Relaxed surfaces of Ba10Ni5O17 (Immm)

Miller indices refer to the conventional cell with roughly a = 20.0 Å, b = 3.9 Å, c = 13.0 Å. A slab's termination, or an adsorbate's site, needn't be the most stable one. Unless it was free, the lattice is the bulk crystal's, which may come from another functional.

A (001) slab (20 Ba, 10 Ni and 34 O atoms, net moment 9.1 μB), relaxed in r2SCAN:
64
Lattice="3.9083 0 0 0 20.0652 0 0 0 26.2633" pbc="T T F"
O 0 4.069 7.934
Ba 1.954 10.033 7.927
O 0 15.997 7.934
Ba 1.954 2.158 8.01
Ba 1.954 6.004 8.026
O 0 8.159 8.02
O 0 11.906 8.02
Ba 1.954 14.061 8.026
Ba 1.954 17.908 8.01
O 0 0 8.07
O 0 1.895 9.84
O 1.954 4.09 9.846
O 1.954 15.975 9.846
O 0 18.17 9.84
Ni 0 0 9.855
Ni 0 4.024 9.873
O 0 6.346 9.859
Ni 0 8.152 9.896
O 0 10.033 9.914
Ni 0 11.913 9.896
O 0 13.719 9.859
Ni 0 16.041 9.873
O 0 0 11.677
Ba 1.954 2.122 11.706
Ba 1.954 6.012 11.73
Ba 1.954 14.053 11.73
Ba 1.954 17.943 11.706
O 0 4.045 11.823
O 0 8.113 11.797
O 0 11.952 11.797
O 0 16.02 11.823
Ba 1.954 10.033 11.88
Ba 0 0 14.383
O 1.954 5.987 14.44
O 1.954 14.078 14.44
O 1.954 1.919 14.466
Ba 0 4.02 14.533
Ba 0 16.045 14.533
O 1.954 18.146 14.466
Ba 0 7.91 14.557
O 1.954 10.033 14.586
Ba 0 12.155 14.557
O 1.954 0 16.349
Ni 1.954 1.88 16.368
O 1.954 3.687 16.404
O 0 5.943 16.418
Ni 1.954 6.008 16.39
O 1.954 8.137 16.423
Ni 1.954 10.033 16.409
O 1.954 11.928 16.423
O 0 14.123 16.418
Ni 1.954 14.057 16.39
O 1.954 16.379 16.404
Ni 1.954 18.185 16.368
O 1.954 1.873 18.244
Ba 0 4.028 18.237
O 1.954 10.033 18.193
Ba 0 16.037 18.237
O 1.954 18.192 18.244
Ba 0 0 18.336
O 1.954 5.964 18.329
Ba 0 7.875 18.254
Ba 0 12.19 18.254
O 1.954 14.101 18.329
